Relaxed surfaces of Ba2MgAs2 (Ibam)

Miller indices refer to the conventional cell with roughly a = 7.0 Å, b = 13.6 Å, c = 6.8 Å. A slab's termination, or an adsorbate's site, needn't be the most stable one. Unless it was free, the lattice is the bulk crystal's, which may come from another functional.

A (110) slab (8 As, 8 Ba and 4 Mg atoms), relaxed in r2SCAN:
20
Lattice="6.654 0 0 3.327 7.6304 0 0 0 28.0353" pbc="T T F"
Ba 6.654 0.555 8.266
As 3.327 0.516 8.943
Ba 6.654 4.931 9.646
As 3.327 5.681 10.23
Mg 5.034 7.586 11.007
Mg 8.274 7.586 11.007
As 6.654 2.032 11.379
Ba 3.327 2.826 11.754
As 6.654 7.058 13.029
Ba 3.327 7.046 13.921
Ba 6.654 3.959 14.114
As 3.327 3.947 15.006
Ba 3.327 0.548 16.282
As 6.654 1.342 16.657
Mg 1.707 3.418 17.028
Mg 4.947 3.418 17.028
As 6.654 5.324 17.805
Ba 3.327 6.074 18.39
As 3.327 2.858 19.092
Ba 6.654 2.819 19.769

A (130) slab (12 As, 12 Ba and 6 Mg atoms), relaxed in r2SCAN with the first 12 atoms held:
30
Lattice="6.654 0 0 3.327 12.697 0 0 0 29.1331" pbc="T T F"
As 3.327 11.665 12.517
As 3.327 6.586 12.81
Ba 6.654 7.029 13.621
As 3.327 1.533 14.121
Ba 6.654 2.456 14.166
Mg 4.99 12.167 14.567
Mg 8.317 12.167 14.567
Ba 3.327 9.181 14.967
As 6.654 10.104 15.012
Ba 3.327 4.608 15.512
As 6.654 5.052 16.323
As 3.327 12.669 16.616
Ba 6.654 5.655 8.118
As 3.327 5.741 8.79
As 6.654 8.214 10.32
Ba 3.327 8.974 10.279
Mg 1.675 6.117 10.841
Mg 4.979 6.117 10.841
Ba 3.327 3.19 11.114
As 6.654 4.102 11.171
Ba 6.654 11.115 11.847
Ba 3.327 0.523 17.286
As 3.327 7.535 17.962
Ba 6.654 8.447 18.019
Mg 1.652 5.52 18.293
Mg 5.002 5.52 18.293
As 3.327 3.423 18.813
Ba 6.654 2.664 18.854
As 6.654 5.896 20.343
Ba 3.327 5.983 21.015
